Relaxed structures: amorphous Ge36Sb17Te32S15

A learned potential made each cell by melting and quenching, and DFT then relaxed it at 0 K.

A cell of the glass, with its volume free (Ge35S15Sb16Te31), relaxed in r2SCAN+rVV10:
97
Lattice="14.1152 0 0 0 14.1152 0 0 0 14.1152" pbc="T T T"
Sb 10.73 3.819 0.247
S 6.261 13.597 0.186
S 2.755 7.529 0.783
Te 6.131 3.84 0.883
Te 10.871 13.256 0.996
Ge 4.912 8.392 1.216
Te 0.702 11.514 1.182
Te 8.382 7.43 1.299
Ge 8.512 4.828 1.352
Sb 13.453 8.605 1.363
Ge 10.121 10.679 1.36
S 4.6 10.812 1.632
Te 12.45 5.83 2.026
Te 0.013 1.448 2.126
Ge 7.933 11.287 2.586
Ge 6.201 13.372 2.671
S 7.917 0.945 2.756
Te 2.364 4.297 2.757
Ge 2.825 12.049 2.806
Te 4.019 1.147 2.911
Ge 2.568 6.842 2.889
Sb 12.978 13.043 2.953
Te 11.736 9.737 3.272
Ge 6.356 2.658 3.408
Ge 11.997 2.793 3.463
Ge 10.498 6.899 3.647
Te 8.895 4.353 3.906
Te 0.537 8.113 4.029
Te 4.558 8.207 4.03
S 7.701 9.536 4.072
S 9.474 12.266 4.156
Ge 6.752 6.17 4.319
S 11.3 0.798 4.43
Ge 2.512 9.981 4.468
Ge 9.012 0.451 4.893
Ge 2.01 3.721 5.347
Ge 3.165 1.462 5.461
S 5.104 4.828 5.474
S 11.743 6.585 5.647
Te 1.233 13.765 5.594
Ge 8.549 10.839 5.729
Te 13.531 3.461 5.789
Te 5.062 12.278 5.778
Sb 2.901 6.015 6.51
Ge 7.898 6.724 6.484
Sb 6.297 2.781 6.588
S 10.402 9.846 6.589
Ge 10.187 7.587 6.863
Te 10.092 3.331 7.066
Te 2.392 10.039 7.158
Sb 13.789 9.351 7.347
Te 11.342 13.28 7.267
Ge 6.996 11.691 7.546
Sb 13.961 1.161 7.59
Ge 4.299 1.327 7.762
Ge 7.883 4.58 7.798
Te 14.024 6.551 7.924
Te 6.685 8.628 7.857
Ge 3.448 12.971 7.887
Te 7.747 0.36 8.22
Te 2.193 2.638 8.647
Ge 10.298 1.254 8.816
Sb 3.706 5.486 9.264
Sb 10.903 7.694 9.414
Ge 11.139 11.799 9.45
Ge 8.56 9.02 9.761
S 8.939 11.239 9.83
Sb 4.174 8.376 9.931
S 7.878 5.21 9.964
Sb 13.285 10.172 10.103
Te 5.088 12.119 10.111
Sb 10.38 4.918 10.188
Ge 1.284 6.274 10.17
Te 0.529 12.733 10.153
Te 13.092 2.914 10.481
Ge 7.045 13.932 10.709
S 11.018 13.471 11.132
Te 5.378 1.846 11.167
Te 1.695 8.546 11.405
Sb 1.483 1.4 11.775
Ge 7.599 8.749 12.027
Ge 3.183 11.808 12.09
Ge 7.028 3.775 12.227
Sb 0.076 4.934 12.157
Te 9.224 2.172 12.304
Te 5.465 7.343 12.263
Ge 8.91 13.541 12.537
Ge 11.2 5.804 12.59
Sb 12.863 12.888 12.797
Te 2.681 3.75 12.87
Ge 9.52 7.574 13.107
Te 11.214 9.64 13.295
S 7.379 10.616 13.313
S 2.849 13.802 13.315
Sb 13.215 1.609 13.411
Ge 5.275 11.584 13.623
Ge 4.602 1.236 13.834

A cell of the glass, with its volume free (Ge37S15Sb18Te33), relaxed in r2SCAN+rVV10:
103
Lattice="14.4383 0 0 0 14.4383 0 0 0 14.4383" pbc="T T T"
Te 8.722 11.529 0.064
Sb 3.039 13.131 0.079
Te 9.637 4.182 0.324
Ge 1.496 10.943 0.473
Sb 11.534 0.433 0.566
Sb 7.041 13.787 0.701
Sb 11.699 9.494 1.342
Te 3.981 4.552 1.426
Te 13.404 6.055 1.409
Te 0.763 2.589 1.455
Te 5.874 2.4 1.632
Ge 6.433 10.066 1.662
Ge 13.415 13.32 1.709
Ge 1.251 14.408 1.711
Ge 6.037 6.141 1.846
Ge 2.473 7.248 2.132
Ge 12.563 2.321 2.234
Te 4.897 12.303 2.163
Te 9.505 7.709 2.48
Ge 1.425 9.56 2.534
Sb 10.053 11.836 2.511
Ge 9.661 5.07 2.772
Te 8.556 0.275 2.853
Te 4.89 8.13 3.192
Sb 12.271 4.77 3.622
Te 13.403 9.574 3.601
Ge 7.335 5.062 3.715
S 2.175 14.37 3.779
S 13.047 0.901 3.999
Te 7.839 10.678 3.992
Ge 13.14 12.286 3.962
S 1.461 6.5 4.078
S 2.464 10.73 4.162
Sb 6.357 2.684 4.412
Ge 1.132 12.526 4.568
Sb 3.541 3.328 4.654
Sb 6.443 13.218 5.03
Sb 0.133 3.512 5.242
Ge 9.719 8.3 5.192
Sb 9.842 2.806 5.418
Sb 3.265 6.022 5.733
Te 7.65 6.57 5.847
Te 11.825 6.624 5.867
Te 10.822 12.607 5.899
Sb 12.406 1.841 6.266
Te 5.344 10.882 6.53
Ge 8.397 13.389 6.89
S 5.004 0.105 7.033
Ge 3.762 1.929 6.989
Ge 0.959 12.738 7.03
Te 1.155 0.983 7.15
Ge 9.829 5.104 7.061
S 1.858 9.347 7.256
Te 1.17 5.069 7.427
Sb 8.193 1.601 7.468
Ge 2.961 11.271 7.696
Ge 12.852 12.351 7.806
Te 8.792 9.327 8.113
Te 12.8 9.666 8.107
Te 5.564 4.931 8.344
Sb 7.13 11.973 8.878
Te 10.361 0.672 9.109
Te 12.928 3.49 9.079
Ge 4.976 7.398 9.214
Ge 4.163 2.908 9.272
Ge 2.205 8.464 9.372
S 11.101 6.733 9.478
Ge 14.432 1.303 9.654
Ge 7.428 7.748 9.778
S 8.991 3.91 9.864
Ge 5.338 13.884 9.921
S 2.965 14.172 9.858
Ge 10.836 9.204 9.981
S 5.973 1.664 10.144
Ge 0.064 9.682 10.22
Te 3.723 10.669 10.213
Ge 12.771 13.481 10.171
S 0.235 12.005 10.409
Ge 2.287 1.878 10.65
Sb 13.246 6.24 10.623
Ge 8.82 13.553 10.688
Sb 10.844 2.734 11.089
Sb 9.059 5.999 11.132
Te 10.844 11.949 11.33
Ge 4.724 6.706 11.629
Ge 2.286 12.602 11.557
Te 7.589 9.565 11.702
S 5.51 13.37 12.184
Te 2.334 5.854 12.302
Te 13.101 8.697 12.272
Te 6.448 4.876 12.484
S 12.398 4.895 12.474
Ge 5.873 1.231 12.617
Te 8.674 0.89 12.689
Te 13.245 0.846 12.778
S 2.6 1.7 12.849
Ge 0.607 2.982 13.2
S 2.295 9.53 13.345
Te 5.583 8.62 13.359
Ge 1.083 7.638 13.914
Ge 11.266 6.277 14.035
Ge 7.517 6.671 14.246
Te 13.491 11.571 14.171

A cell of the glass, with its volume free (Ge35S15Sb16Te31), relaxed in r2SCAN+rVV10:
97
Lattice="14.1311 0 0 0 14.1311 0 0 0 14.1311" pbc="T T T"
S 12.237 2.983 0.134
S 11.313 13.73 0.293
Te 9.989 5.279 0.469
Te 4.529 13.809 0.501
Ge 7.125 13.927 0.486
Te 7.867 2.286 0.886
Ge 12.297 11.71 0.944
Ge 4.076 9.67 1.001
Ge 6.581 9.818 0.974
Sb 1.165 14.089 1.059
Ge 0.116 6.533 1.222
Te 6.378 7.103 1.45
Sb 9.121 7.748 1.644
S 13.92 8.869 1.935
Sb 4.468 2.441 2.032
Te 1.553 2.649 2.093
S 3.188 7.835 2.098
S 2.786 11.162 2.144
S 8.119 12.965 2.279
Te 13.83 12.767 3.017
Ge 1.794 9.355 3.061
Sb 8.717 1.024 3.289
S 6.664 10.051 3.333
Te 12.703 5.817 3.388
Te 10.784 9.86 3.492
Te 12.028 2.266 3.63
S 8.827 4.259 3.989
Te 4.886 4.752 4.112
Ge 5.463 8.073 4.119
Ge 12.899 8.413 4.059
Ge 5.228 11.81 4.055
Sb 9.752 6.643 4.249
Sb 0.322 1.528 4.915
Ge 6.517 0.897 5
Te 3.84 0.958 4.956
Ge 0.756 9.277 5.416
Ge 7.132 4.287 5.474
Sb 1.245 4.191 5.555
Te 11.346 12.81 5.825
Te 7.681 7.906 5.877
Te 4.098 10.026 5.865
Ge 9.781 10.441 5.979
Te 7.204 12.644 5.966
Ge 10.863 2.403 6.134
Ge 3.814 3.388 6.253
S 1.609 12.937 6.398
S 7.066 2.332 6.619
Te 11.538 5.089 6.819
Te 1.425 7.365 7.167
Te 11.622 8.814 7.237
Ge 0.691 11.11 7.207
Ge 4.275 6.675 7.319
Ge 7.077 5.809 7.427
Te 13.078 1.396 7.538
Ge 5.166 11.89 7.522
Ge 12.367 11.353 7.72
Ge 3.373 13.741 7.737
Sb 14.057 4.012 8.155
Ge 9.38 5.113 8.422
Sb 2.162 9.847 9.048
Sb 8.82 9.945 8.989
Te 2.477 2.528 9.1
S 9.872 13.935 9.057
S 9.421 2.969 9.169
Ge 3.64 4.952 9.179
Te 5.49 8.05 9.521
Ge 6.204 10.713 9.492
Ge 10.626 11.877 9.479
Te 6.131 0.21 9.682
Te 5.976 4.241 10.115
Te 2.587 12.596 10.183
Te 13.85 9.277 10.371
Ge 9.891 6.197 10.577
Ge 8.545 0.335 10.832
Te 2.171 6.181 11.046
Ge 13.561 12.056 11.094
Ge 9.561 8.547 11.188
Te 12.319 5.393 11.257
Te 13.448 1.144 11.368
Ge 9.03 2.773 11.462
Sb 5.227 12.272 11.486
S 11.303 11.833 11.576
Sb 2.593 1.742 11.825
Ge 4.554 7.224 12.032
Ge 11.539 2.847 12.095
Sb 5.448 2.418 12.249
Sb 8.012 5.53 12.427
S 7.739 8.119 12.444
Te 3.322 9.678 12.584
Te 8.258 12.565 12.655
Ge 0.467 9.291 12.998
Te 11.413 8.998 13.068
Sb 1.763 4.21 13.195
S 0.106 11.626 13.371
Ge 12.166 6.571 13.704
Ge 13.057 0.877 14.006
Sb 4.504 4.496 14.039

A cell of the glass, with its volume free (Ge37S15Sb18Te33), relaxed in r2SCAN+rVV10:
103
Lattice="14.49 0 0 0 14.49 0 0 0 14.49" pbc="T T T"
Ge 14.233 2.722 0.098
Ge 14.121 13.813 0.058
Ge 3.436 0.899 0.285
Ge 7.896 14.123 0.415
Te 2.318 6.041 0.72
Te 2.909 12.837 0.711
Te 6.113 3.706 0.774
S 13.211 1.07 1.235
Te 6.683 8.593 1.19
Sb 13.404 9.585 1.554
Ge 6.731 11.148 1.608
Ge 9.854 7.437 1.897
Sb 0.937 4.013 2.184
Te 2.437 9.23 2.304
Sb 13.856 12.269 2.36
Ge 4.86 12.519 2.39
Te 12.218 5.919 2.488
Te 3.067 2.179 2.566
S 5.769 0.035 2.777
Sb 4.549 7.356 2.907
Ge 8.168 14.128 2.94
S 10.695 2.496 2.989
S 8.127 11.809 3.184
Te 11.375 13.148 3.398
Te 8.454 5.748 3.625
Ge 10.697 4.415 4.086
Sb 12.791 8.336 4.231
Te 10.201 9.459 4.227
Sb 14.259 1.683 4.311
Ge 2.563 10.61 4.484
S 4.41 11.906 4.541
Ge 0.605 12.089 4.725
S 7.453 2.52 4.898
Sb 11.507 1.081 4.958
S 2.955 6.071 5.023
Ge 5.481 4.017 5.061
Te 5.882 8.525 5.139
Ge 0.564 6.147 5.284
Sb 3.969 0.2 5.478
Ge 1.212 14.288 5.655
Ge 8.842 7.534 5.838
Ge 11.107 11.716 5.998
Ge 6.7 0.736 6.162
Te 13.581 10.557 6.231
Te 14.345 3.646 6.37
S 2.444 9.488 6.412
Te 8.916 13.8 6.408
S 3.979 2.599 6.51
Ge 3.807 7.641 6.485
Sb 11.101 3.842 6.753
S 6.528 5.147 6.894
Ge 8.169 3.598 6.989
Te 11.249 6.661 7.062
S 4.044 13.365 7.588
Te 12.202 14.018 7.738
Sb 7.27 11.889 7.784
Te 0.507 7.235 7.875
Ge 0.268 13.841 7.908
Te 9.488 10.096 8.108
S 7.113 1.839 8.212
Ge 4.977 2.836 8.679
Sb 3.188 6.177 8.724
S 0.877 11.99 9.071
Ge 3.975 0.481 9.158
Te 1.371 1.406 9.239
Te 4.909 9.889 9.235
Ge 10.446 1.972 9.386
Ge 7.023 8.076 9.372
Sb 14.005 5.055 9.495
Te 9.235 4.326 9.889
Te 12.403 9.31 10.277
Te 5.754 5.823 10.458
Sb 11.679 6.529 10.509
Te 7.533 12.798 10.466
Sb 2.433 8.206 10.608
Ge 9.748 10.677 10.751
Te 12.715 2.243 10.923
Ge 8.911 0.554 11.006
Te 11.947 12.917 11.035
Ge 0.064 12.585 11.078
Te 3.886 13.513 11.373
Ge 1.467 0.085 11.555
Te 6.538 1.813 11.713
Sb 3.01 3.598 11.777
Te 7.805 8.95 11.85
Sb 1.046 5.754 11.859
Ge 5.388 10.38 11.875
Sb 7.978 4.21 12.457
S 3.934 8.444 12.62
Ge 5.706 6.877 12.913
Ge 13.041 9.191 12.862
Te 0.699 10.812 12.864
Ge 12.331 3.567 13.125
Ge 9.725 0.129 13.343
Ge 1.669 1.823 13.278
Sb 12.559 6.242 13.362
Ge 11.776 13.097 13.68
Ge 4.266 4.948 13.755
Te 9.76 6.495 13.781
Te 9.966 2.699 14.124
S 7.236 12.091 14.115
Ge 5.956 1.227 14.319
Te 11.086 10.515 14.421

A cell of the glass, with its volume free (Ge35S15Sb16Te31), relaxed in r2SCAN+rVV10:
97
Lattice="14.0681 0 0 0 14.0681 0 0 0 14.0681" pbc="T T T"
Te 12.219 13.314 0.026
S 4.411 8.615 0.137
Ge 9.472 7.754 0.31
Sb 9.47 13.969 0.518
Te 5.791 0.663 1.306
Ge 2.48 8.514 1.353
Sb 7.026 10.924 1.435
S 9.557 2.401 1.456
Te 2.405 5.898 1.529
Ge 5.423 3.255 1.659
Te 11.335 6.208 1.745
Te 1.468 1.737 1.976
Ge 7.444 4.755 2.31
Sb 11.94 2.916 2.507
Te 2.396 12.097 2.483
S 6.159 6.807 2.602
Sb 13.153 0.207 2.725
Sb 8.212 8.465 2.686
S 10.731 9.96 2.727
Ge 12.048 8.198 3.316
Ge 2.627 9.681 3.555
Ge 4.159 3.428 3.798
Ge 9.377 5.921 4.121
Ge 7.639 11.985 4.065
Te 9.976 13.323 4.06
Te 0.03 4.63 4.176
Ge 0.173 9.155 4.2
Sb 2.723 1.298 4.52
Sb 3.196 5.818 4.67
Te 5.518 13.704 4.657
Ge 5.572 7.086 4.808
S 13.122 11.114 4.807
Sb 7.761 1.773 4.929
Te 10.427 3.528 5.05
S 6.132 3.638 4.963
Ge 5.058 9.537 4.967
Ge 10.661 10.811 4.971
S 11.059 7.395 5.239
Te 13.372 0.647 5.732
Ge 7.332 10.129 5.921
S 2.142 11.942 5.881
Sb 1.063 2.938 6.346
Ge 12.606 5.768 6.27
Te 7.593 6.213 6.438
Te 0.468 7.848 6.51
Ge 0.028 12.126 6.809
Ge 10.827 0.797 7.061
Te 4.219 9.092 7.449
Te 3.075 5.175 7.509
Ge 8.207 8.524 7.648
Ge 3.499 11.581 7.64
Sb 5.26 13.589 7.569
Te 7.682 12.122 7.673
Te 8.035 1.709 7.822
Ge 5.167 3.431 7.928
Ge 9.441 4.118 7.91
Ge 10.768 8.838 7.92
Ge 13.234 9.701 7.946
S 11.189 12.641 7.898
S 2.377 0.904 8.003
S 11.09 6.627 8.49
Ge 13.758 4.153 8.608
Te 11.542 2.698 9.183
Sb 0.374 13.586 9.323
Ge 3.488 2.281 9.41
Ge 12.901 6.331 9.876
S 13.864 8.507 9.871
Te 2.293 11.659 9.975
Ge 5.873 4.499 10.114
S 10.44 9.74 10.11
Ge 10.824 12.121 10.076
Te 8.444 5.062 10.304
Ge 1.397 3.312 10.367
Te 5.065 7.005 10.433
Sb 7.672 8.002 10.432
S 12.985 11.912 10.842
Sb 8.081 12.398 11.038
Te 5.706 10.491 11.059
Te 4.834 0.611 11.166
Te 1.797 5.659 11.529
Ge 12.377 9.436 11.58
Te 0.963 1.089 11.818
Te 9.068 1.094 11.924
Ge 12.207 1.024 11.968
Te 11.495 6.674 12.085
Sb 6.156 2.878 12.331
Ge 4.005 5.932 13.309
Ge 9.862 3.466 13.42
Te 9.045 11.094 13.48
Te 12.68 3.183 13.602
Ge 4.885 10.723 13.572
Sb 2.558 12.03 13.745
Ge 3.361 0.629 13.795
S 4.149 3.536 13.791
Te 7.824 5.658 13.849
Sb 13.79 6.22 13.81
Te 0.293 9.041 13.995

A cell of the glass, with its volume free (Ge37S15Sb18Te33), relaxed in r2SCAN+rVV10:
103
Lattice="14.5636 0 0 0 14.5636 0 0 0 14.5636" pbc="T T T"
Sb 12.756 2.572 0.063
Ge 14.322 5.408 0.126
Ge 5.492 14.427 0.216
Te 5.559 10.516 0.399
Sb 2.76 10.646 0.723
Ge 11.165 11.485 0.767
Te 0.466 0.963 0.884
Ge 6.852 5.161 0.885
S 6.309 1.969 1.059
Sb 2.363 7.836 1.186
Sb 11.011 0.653 1.348
Sb 13.903 11.59 1.531
Te 2.777 3.779 1.702
Ge 10.026 6.676 1.725
S 3.72 14.455 1.791
Ge 4.521 1.906 2.359
Te 9.34 9.221 2.435
Ge 13.251 14.285 2.613
Te 12.476 6.569 2.706
Te 5.332 7.069 2.726
Te 10.08 2.738 2.957
Te 7.372 13.277 3.095
Sb 5.864 10.86 3.195
S 8.887 5.809 3.538
Sb 3.102 11.727 3.638
Te 0.866 8.157 3.658
Ge 11.498 8.644 3.98
Ge 7.677 7.692 4.203
Sb 13.402 10.556 4.232
Te 0.316 3.565 4.415
Ge 13.438 1.287 4.586
Ge 5.012 5.227 4.591
Te 11.29 12.718 4.609
Ge 4.519 2.737 4.662
Sb 3.087 9.187 5.151
Ge 9.014 11.282 5.352
Ge 6.457 13.996 5.419
Sb 10.973 1.877 5.489
Te 6.895 2.04 5.69
Te 3.978 13.582 5.874
Te 2.958 5.672 6.244
Ge 2.404 2.949 6.303
Sb 10.621 7.529 6.288
Te 6.976 5.529 6.365
S 11.454 4.067 6.527
Ge 13.592 4.72 6.496
Te 0.051 14.486 6.498
Te 6.261 9.749 6.635
Te 13.446 7.333 6.66
S 8.25 13.149 6.74
Ge 12.541 12.634 7.134
Sb 1.901 10.494 7.547
Te 10.327 10.09 7.594
Ge 4.496 10.917 8.206
S 8.534 3.676 8.353
Sb 5.092 6.03 8.443
Te 11.101 0.037 8.522
Ge 7.164 1.874 8.49
Te 0.468 4.085 8.543
Ge 13.957 1.486 8.784
Ge 7.798 9.629 8.903
Ge 7.823 12.185 8.851
Te 5.436 13.248 9.221
Te 4.859 3.313 9.381
Sb 2.046 8.344 9.474
Ge 10.429 3.161 9.589
S 1.341 0.614 9.696
Te 10.838 5.804 9.876
Te 13.807 8.231 10.084
S 5.112 9.771 10.114
Ge 9.599 13.311 10.201
Te 7.472 6.3 10.501
Te 13.585 12.247 10.492
Sb 13.227 5.15 11.148
Ge 6.565 3.984 11.442
Ge 11.175 11.769 11.435
S 2.862 12.049 11.358
Ge 5.241 11.686 11.53
Ge 8.83 2.826 11.629
Te 12.575 2.065 11.806
Ge 14.482 10.121 11.789
Te 8.172 0.213 11.908
Ge 2.395 9.794 11.946
Sb 0.912 1.282 11.983
Ge 10.187 9.518 12.064
Sb 6.453 8.239 12.403
Te 1.451 4.604 12.518
Te 3.966 1.098 12.636
Te 4.032 6.893 12.673
S 8.491 10.851 12.951
S 12.466 5.867 13.389
S 11.277 13.005 13.389
Sb 0.092 13.459 13.427
Ge 5.357 4.788 13.454
Ge 2.769 12.991 13.559
Ge 9.726 6.374 13.682
Ge 3.399 3.416 13.765
Te 9.167 3.71 14.128
Ge 13.712 9.709 14.096
S 0.442 7.754 14.167
S 11.422 9.398 14.167
Ge 9.014 12.782 14.151
S 7.535 7.24 14.435
